Relaxed structures from a DFT study of Al(N(CH3)2)(Me-amd) adsorbed on Al/Rh-terminated RhAl(110)

They can include metastable forms and reference structures, such as a clean host or a free molecule. Learned potentials proposed many of the starting structures, and made any amorphous part.

A slab (Al57C6H15N3Rh56), relaxed in rev-vdW-DF2 with the first 56 atoms held:
137
Lattice="14.6469 0 0 -4.8823 12.0831 0 0 0 25" pbc="T T F"
Al 3.662 0 6
Al 10.985 0 6
Rh 1.221 0.863 6
Rh 8.544 0.863 6
Al 6.103 1.726 6
Al 13.426 1.726 6
Rh 3.662 2.589 6
Rh 10.985 2.589 6
Al 1.221 3.452 6
Al 8.544 3.452 6
Rh -1.221 4.315 6
Rh 6.103 4.315 6
Al 3.662 5.178 6
Al 10.985 5.178 6
Rh 1.221 6.042 6
Rh 8.544 6.042 6
Al -1.221 6.905 6
Al 6.103 6.905 6
Rh 3.662 7.768 6
Rh 10.985 7.768 6
Al 1.221 8.631 6
Al 8.544 8.631 6
Rh -1.221 9.494 6
Rh 6.103 9.494 6
Al -3.662 10.357 6
Al 3.662 10.357 6
Rh 1.221 11.22 6
Rh 8.544 11.22 6
Al 0 0 8.114
Al 7.323 0 8.114
Rh 4.882 0.863 8.114
Rh 12.206 0.863 8.114
Al 2.441 1.726 8.114
Al 9.765 1.726 8.114
Rh 0 2.589 8.114
Rh 7.323 2.589 8.114
Al 4.882 3.452 8.114
Al 12.206 3.452 8.114
Rh 2.441 4.315 8.114
Rh 9.765 4.315 8.114
Al 0 5.178 8.114
Al 7.323 5.178 8.114
Rh -2.441 6.042 8.114
Rh 4.882 6.042 8.114
Al 2.441 6.905 8.114
Al 9.765 6.905 8.114
Rh 0 7.768 8.114
Rh 7.323 7.768 8.114
Al -2.441 8.631 8.114
Al 4.882 8.631 8.114
Rh 2.441 9.494 8.114
Rh 9.765 9.494 8.114
Al 0 10.357 8.114
Al 7.323 10.357 8.114
Rh -2.441 11.22 8.114
Rh 4.882 11.22 8.114
Al 3.661 0 10.243
Rh 1.218 0.863 10.184
Rh 8.548 0.858 10.173
Al 6.103 1.734 10.234
Al 13.425 1.725 10.242
Rh 3.656 2.588 10.184
Rh 10.989 2.585 10.177
Al 1.219 3.453 10.244
Al 8.538 3.458 10.243
Rh -1.22 4.316 10.184
Rh 6.102 4.326 10.182
Al 3.65 5.168 10.221
Al 10.983 5.178 10.236
Rh 1.22 6.042 10.185
Rh 8.539 6.037 10.192
Al -1.218 6.906 10.245
Al 6.122 6.904 10.234
Rh 3.663 7.764 10.168
Rh 10.989 7.769 10.185
Al 1.225 8.635 10.241
Al 8.543 8.624 10.242
Rh -1.22 9.494 10.185
Rh 6.101 9.495 10.177
Al -3.662 10.355 10.242
Al 3.656 10.358 10.24
Rh 1.215 11.228 10.178
Rh 8.545 11.217 10.182
Al 6.102 12.081 10.24
Rh 4.884 0.875 12.246
Rh 12.205 0.859 12.248
Rh -0.002 2.59 12.249
Rh 7.329 2.588 12.231
Rh 2.449 4.326 12.246
Rh 9.764 4.31 12.238
Rh -2.442 6.04 12.247
Rh 4.904 6.062 12.246
Rh 2.437 9.503 12.244
Rh 9.758 9.487 12.249
Rh -2.444 11.218 12.248
Rh 4.88 11.216 12.247
Rh 7.304 7.749 12.256
Rh 0.014 7.772 12.251
Al 7.324 0.004 12.417
Al 2.447 1.729 12.408
Al 9.762 1.723 12.408
Al 12.197 3.45 12.415
Al 4.905 3.486 12.392
Al 0.002 5.187 12.411
Al 2.473 6.92 12.423
Al 9.749 6.891 12.39
Al -2.436 8.626 12.417
Al 4.858 8.636 12.4
Al 7.314 10.342 12.4
Al 0.003 10.367 12.423
Al 9.761 12.08 12.413
Al 7.356 5.131 12.825
Al 5.592 6.507 14.532
N 7.112 5.348 14.861
H 5.901 3.614 15.115
H 8.453 6.983 15.075
H 2.878 4.757 15.385
H 7.617 3.383 15.525
H 9.156 5.393 15.478
C 8.242 6.009 15.546
H 7.048 9.451 15.467
H 5.43 10.18 15.516
C 6.777 4.099 15.574
N 5.525 8.056 15.693
N 4.152 6.342 15.82
H 2.022 6.227 15.885
C 6.06 9.376 15.942
C 2.924 5.618 16.07
C 4.377 7.599 16.22
H 2.766 8.974 16.373
H 6.542 4.307 16.634
H 8.004 6.179 16.611
C 3.438 8.415 17.047
H 6.19 9.568 17.021
H 2.879 5.234 17.104
H 2.82 7.783 17.695
H 3.979 9.148 17.658

A slab (Al57C6H15N3Rh56), relaxed in rev-vdW-DF2 with the first 56 atoms held:
137
Lattice="14.6469 0 0 -4.8823 12.0831 0 0 0 25" pbc="T T F"
Al 3.662 0 6
Al 10.985 0 6
Rh 1.221 0.863 6
Rh 8.544 0.863 6
Al 6.103 1.726 6
Al 13.426 1.726 6
Rh 3.662 2.589 6
Rh 10.985 2.589 6
Al 1.221 3.452 6
Al 8.544 3.452 6
Rh -1.221 4.315 6
Rh 6.103 4.315 6
Al 3.662 5.178 6
Al 10.985 5.178 6
Rh 1.221 6.042 6
Rh 8.544 6.042 6
Al -1.221 6.905 6
Al 6.103 6.905 6
Rh 3.662 7.768 6
Rh 10.985 7.768 6
Al 1.221 8.631 6
Al 8.544 8.631 6
Rh -1.221 9.494 6
Rh 6.103 9.494 6
Al -3.662 10.357 6
Al 3.662 10.357 6
Rh 1.221 11.22 6
Rh 8.544 11.22 6
Al 0 0 8.114
Al 7.323 0 8.114
Rh 4.882 0.863 8.114
Rh 12.206 0.863 8.114
Al 2.441 1.726 8.114
Al 9.765 1.726 8.114
Rh 0 2.589 8.114
Rh 7.323 2.589 8.114
Al 4.882 3.452 8.114
Al 12.206 3.452 8.114
Rh 2.441 4.315 8.114
Rh 9.765 4.315 8.114
Al 0 5.178 8.114
Al 7.323 5.178 8.114
Rh -2.441 6.042 8.114
Rh 4.882 6.042 8.114
Al 2.441 6.905 8.114
Al 9.765 6.905 8.114
Rh 0 7.768 8.114
Rh 7.323 7.768 8.114
Al -2.441 8.631 8.114
Al 4.882 8.631 8.114
Rh 2.441 9.494 8.114
Rh 9.765 9.494 8.114
Al 0 10.357 8.114
Al 7.323 10.357 8.114
Rh -2.441 11.22 8.114
Rh 4.882 11.22 8.114
Al 10.986 0.006 10.242
Rh 1.219 0.867 10.169
Rh 8.541 0.861 10.185
Al 6.1 1.724 10.245
Al 13.408 1.727 10.235
Rh 3.662 2.589 10.185
Rh 10.99 2.594 10.192
Al 1.231 3.462 10.222
Al 8.546 3.452 10.236
Rh -1.22 4.305 10.183
Rh 6.102 4.315 10.184
Al 3.663 5.177 10.244
Al 10.991 5.173 10.243
Rh 1.226 6.043 10.184
Rh 8.54 6.046 10.176
Al -1.221 6.897 10.234
Al 6.104 6.905 10.242
Rh 3.664 7.768 10.184
Rh 10.981 7.772 10.173
Al 1.221 8.63 10.243
Al 8.544 8.632 10.24
Rh -1.215 9.486 10.178
Rh 6.101 9.497 10.182
Al -3.656 10.355 10.24
Al 3.662 10.358 10.242
Rh 1.22 11.22 10.185
Rh 8.546 11.218 10.177
Al -1.224 12.079 10.241
Rh -0.023 2.567 12.248
Rh 7.324 2.591 12.247
Rh 2.433 4.304 12.246
Rh 9.763 4.321 12.237
Rh 4.883 6.04 12.249
Rh 12.2 6.043 12.231
Rh -0.002 7.756 12.246
Rh 7.324 7.772 12.248
Rh 2.444 9.496 12.248
Rh 9.767 9.496 12.246
Rh -2.437 11.211 12.244
Rh 4.889 11.227 12.249
Rh 4.868 0.859 12.25
Rh 12.227 0.882 12.257
Al 7.318 0.004 12.417
Al 2.409 1.71 12.423
Al 9.78 1.739 12.39
Al 4.88 3.443 12.411
Al -0.023 5.144 12.393
Al 7.331 5.181 12.415
Al 2.435 6.901 12.408
Al 9.767 6.907 12.407
Al -2.442 8.626 12.417
Al 4.886 8.634 12.413
Al -0.003 10.347 12.423
Al 7.332 10.372 12.399
Al -4.859 12.074 12.397
Al 12.169 3.502 12.822
Al -0.752 2.087 14.524
N 12.402 3.28 14.858
H 11.027 1.674 15.074
H -0.992 4.983 15.116
H 1.985 3.791 15.413
H 7.489 11.259 15.45
C 11.259 2.645 15.543
H 10.357 3.28 15.473
H 11.944 5.256 15.52
H 9.09 10.492 15.494
C 12.766 4.521 15.572
N 13.926 0.534 15.68
N 0.688 2.217 15.816
H 2.821 2.29 15.852
C 8.479 11.308 15.924
C 1.933 2.91 16.07
C 0.436 0.964 16.211
H -2.855 11.65 16.359
H 11.492 2.47 16.608
H -1.654 4.306 16.632
C 1.356 0.124 17.035
H 8.346 11.114 17.003
H 2.001 3.259 17.115
H -4.082 11.473 17.631
H 1.975 0.74 17.698

A slab (Al57C6H15N3Rh56), relaxed in rev-vdW-DF2 with the first 56 atoms held:
137
Lattice="14.6469 0 0 -4.8823 12.0831 0 0 0 25" pbc="T T F"
Al 3.662 0 6
Al 10.985 0 6
Rh 1.221 0.863 6
Rh 8.544 0.863 6
Al 6.103 1.726 6
Al 13.426 1.726 6
Rh 3.662 2.589 6
Rh 10.985 2.589 6
Al 1.221 3.452 6
Al 8.544 3.452 6
Rh -1.221 4.315 6
Rh 6.103 4.315 6
Al 3.662 5.178 6
Al 10.985 5.178 6
Rh 1.221 6.042 6
Rh 8.544 6.042 6
Al -1.221 6.905 6
Al 6.103 6.905 6
Rh 3.662 7.768 6
Rh 10.985 7.768 6
Al 1.221 8.631 6
Al 8.544 8.631 6
Rh -1.221 9.494 6
Rh 6.103 9.494 6
Al -3.662 10.357 6
Al 3.662 10.357 6
Rh 1.221 11.22 6
Rh 8.544 11.22 6
Al 0 0 8.114
Al 7.323 0 8.114
Rh 4.882 0.863 8.114
Rh 12.206 0.863 8.114
Al 2.441 1.726 8.114
Al 9.765 1.726 8.114
Rh 0 2.589 8.114
Rh 7.323 2.589 8.114
Al 4.882 3.452 8.114
Al 12.206 3.452 8.114
Rh 2.441 4.315 8.114
Rh 9.765 4.315 8.114
Al 0 5.178 8.114
Al 7.323 5.178 8.114
Rh -2.441 6.042 8.114
Rh 4.882 6.042 8.114
Al 2.441 6.905 8.114
Al 9.765 6.905 8.114
Rh 0 7.768 8.114
Rh 7.323 7.768 8.114
Al -2.441 8.631 8.114
Al 4.882 8.631 8.114
Rh 2.441 9.494 8.114
Rh 9.765 9.494 8.114
Al 0 10.357 8.114
Al 7.323 10.357 8.114
Rh -2.441 11.22 8.114
Rh 4.882 11.22 8.114
Al 3.674 0.005 10.223
Al 10.986 0.003 10.241
Rh 1.224 0.86 10.169
Rh 8.544 0.863 10.185
Al 6.102 1.726 10.244
Al 13.426 1.733 10.239
Rh 3.663 2.588 10.184
Rh 10.982 2.592 10.18
Al 1.219 3.448 10.24
Al 8.543 3.453 10.242
Rh -1.221 4.317 10.171
Rh 6.102 4.315 10.184
Al 3.66 5.177 10.244
Al 10.984 5.182 10.235
Rh 1.228 6.033 10.175
Rh 8.539 6.042 10.183
Al -1.224 6.912 10.243
Al 6.103 6.907 10.242
Rh 3.662 7.768 10.183
Rh 10.99 7.772 10.191
Al 1.214 8.63 10.234
Al 8.55 8.631 10.242
Rh -1.23 9.497 10.184
Rh 6.104 9.494 10.184
Al -3.667 10.34 10.236
Al 3.663 10.356 10.243
Rh 1.224 11.222 10.185
Rh 8.543 11.223 10.177
Rh 4.869 0.857 12.246
Rh 12.208 0.869 12.245
Rh -0.005 2.595 12.244
Rh 7.322 2.588 12.248
Rh 9.766 4.318 12.246
Rh -2.44 6.039 12.237
Rh 4.883 6.044 12.248
Rh 0.001 7.759 12.231
Rh 7.33 7.776 12.249
Rh 2.431 9.491 12.245
Rh 4.886 11.222 12.248
Rh 2.437 4.303 12.252
Rh 9.789 9.51 12.259
Rh -2.471 11.204 12.251
Al -0.004 0.025 12.396
Al 2.417 1.699 12.421
Al 9.769 1.731 12.419
Al 4.875 3.451 12.41
Al 12.209 3.458 12.42
Al -0.003 5.177 12.411
Al 7.329 5.182 12.413
Al 2.435 6.896 12.414
Al 9.78 6.918 12.389
Al 4.878 8.635 12.415
Al -0.039 10.345 12.395
Al 7.34 10.364 12.4
Al 2.438 12.076 12.411
Al -2.403 8.577 12.819
Al -3.208 10.653 14.517
N -2.534 8.865 14.855
H 10.164 8.048 15.081
H -0.532 9.544 15.109
H 4.148 0.63 15.436
H 8.194 10.112 15.427
H 11.491 6.918 15.472
H -0.786 7.828 15.506
C 11.162 7.971 15.544
H 7.968 11.873 15.492
C -1.239 8.833 15.564
N 9.971 11.16 15.674
H 2.98 1.898 15.85
N -2.641 11.979 15.817
C 8.55 11.031 15.913
C 3.286 0.862 16.079
C 0.971 0.042 16.21
H 0.044 1.946 16.369
H 11.073 8.246 16.61
H -1.372 9.11 16.625
C 0.45 1.169 17.04
H 8.322 10.954 16.99
H 3.625 0.825 17.13
H 1.242 1.621 17.649
H 14.28 0.836 17.692

A slab (Al57C6H15N3Rh56), relaxed in rev-vdW-DF2 with the first 56 atoms held:
137
Lattice="14.6469 0 0 -4.8823 12.0831 0 0 0 25" pbc="T T F"
Al 3.662 0 6
Al 10.985 0 6
Rh 1.221 0.863 6
Rh 8.544 0.863 6
Al 6.103 1.726 6
Al 13.426 1.726 6
Rh 3.662 2.589 6
Rh 10.985 2.589 6
Al 1.221 3.452 6
Al 8.544 3.452 6
Rh -1.221 4.315 6
Rh 6.103 4.315 6
Al 3.662 5.178 6
Al 10.985 5.178 6
Rh 1.221 6.042 6
Rh 8.544 6.042 6
Al -1.221 6.905 6
Al 6.103 6.905 6
Rh 3.662 7.768 6
Rh 10.985 7.768 6
Al 1.221 8.631 6
Al 8.544 8.631 6
Rh -1.221 9.494 6
Rh 6.103 9.494 6
Al -3.662 10.357 6
Al 3.662 10.357 6
Rh 1.221 11.22 6
Rh 8.544 11.22 6
Al 0 0 8.114
Al 7.323 0 8.114
Rh 4.882 0.863 8.114
Rh 12.206 0.863 8.114
Al 2.441 1.726 8.114
Al 9.765 1.726 8.114
Rh 0 2.589 8.114
Rh 7.323 2.589 8.114
Al 4.882 3.452 8.114
Al 12.206 3.452 8.114
Rh 2.441 4.315 8.114
Rh 9.765 4.315 8.114
Al 0 5.178 8.114
Al 7.323 5.178 8.114
Rh -2.441 6.042 8.114
Rh 4.882 6.042 8.114
Al 2.441 6.905 8.114
Al 9.765 6.905 8.114
Rh 0 7.768 8.114
Rh 7.323 7.768 8.114
Al -2.441 8.631 8.114
Al 4.882 8.631 8.114
Rh 2.441 9.494 8.114
Rh 9.765 9.494 8.114
Al 0 10.357 8.114
Al 7.323 10.357 8.114
Rh -2.441 11.22 8.114
Rh 4.882 11.22 8.114
Al 3.663 -0.001 10.24
Rh 1.217 0.866 10.18
Rh 8.551 0.857 10.175
Al 6.108 1.724 10.237
Al 13.425 1.725 10.242
Rh 3.639 2.618 10.198
Rh 10.987 2.589 10.181
Al 8.543 3.45 10.238
Rh -1.22 4.313 10.182
Rh 6.1 4.328 10.171
Al 10.982 5.175 10.243
Rh 1.239 6.014 10.199
Rh 8.544 6.04 10.182
Al -1.222 6.907 10.241
Al 6.116 6.914 10.229
Rh 3.673 7.761 10.172
Rh 10.984 7.764 10.184
Al 1.221 8.637 10.237
Al 8.541 8.627 10.245
Rh -1.225 9.497 10.181
Rh 6.105 9.493 10.181
Al -3.664 10.354 10.242
Al 3.662 10.356 10.239
Rh 1.218 11.224 10.175
Rh 8.545 11.217 10.182
Al 6.102 12.082 10.242
Al 1.222 3.455 10.279
Al 3.647 5.17 10.272
Rh 4.88 0.866 12.239
Rh 12.205 0.86 12.247
Rh 7.341 2.583 12.237
Rh 9.751 4.312 12.248
Rh 12.2 6.039 12.248
Rh 0.003 7.769 12.238
Rh 2.442 9.512 12.239
Rh 9.76 9.484 12.247
Rh -2.445 11.216 12.248
Rh 4.882 11.21 12.248
Rh -0.011 2.582 12.259
Al 4.935 3.434 12.339
Rh 4.861 6.029 12.287
Al 2.446 6.961 12.35
Rh 7.309 7.756 12.251
Al 7.323 0.007 12.423
Al 2.442 1.707 12.372
Al 9.768 1.715 12.425
Al 12.186 3.449 12.42
Rh 2.441 4.316 12.45
Al -0.02 5.187 12.373
Al 7.305 5.174 12.441
Al 9.755 6.893 12.418
Al -2.439 8.628 12.42
Al 4.874 8.618 12.439
Al 0.003 10.36 12.421
Al 7.314 10.351 12.415
Al 9.758 12.069 12.415
Al 4.166 5.445 14.535
N 2.551 4.43 14.728
H 3.566 2.573 14.993
H 1.324 6.159 14.957
H 1.805 2.51 15.287
H 0.494 4.611 15.273
C 2.711 3.132 15.405
H 6.477 3.119 15.397
C 1.451 5.153 15.386
H 3.249 8.514 15.593
N 5.47 4.883 15.852
N 4.331 6.77 15.932
C 6.52 3.929 16.14
H 7.529 4.373 16.075
H 4.925 8.812 16.092
C 4.052 8.154 16.251
H 2.89 3.283 16.488
H 1.659 5.264 16.468
C 5.355 6.076 16.451
H 7.13 7.124 16.973
H 6.404 3.476 17.141
H 3.712 8.277 17.294
C 6.3 6.603 17.481
H 6.73 5.792 18.081
H 5.806 7.325 18.143
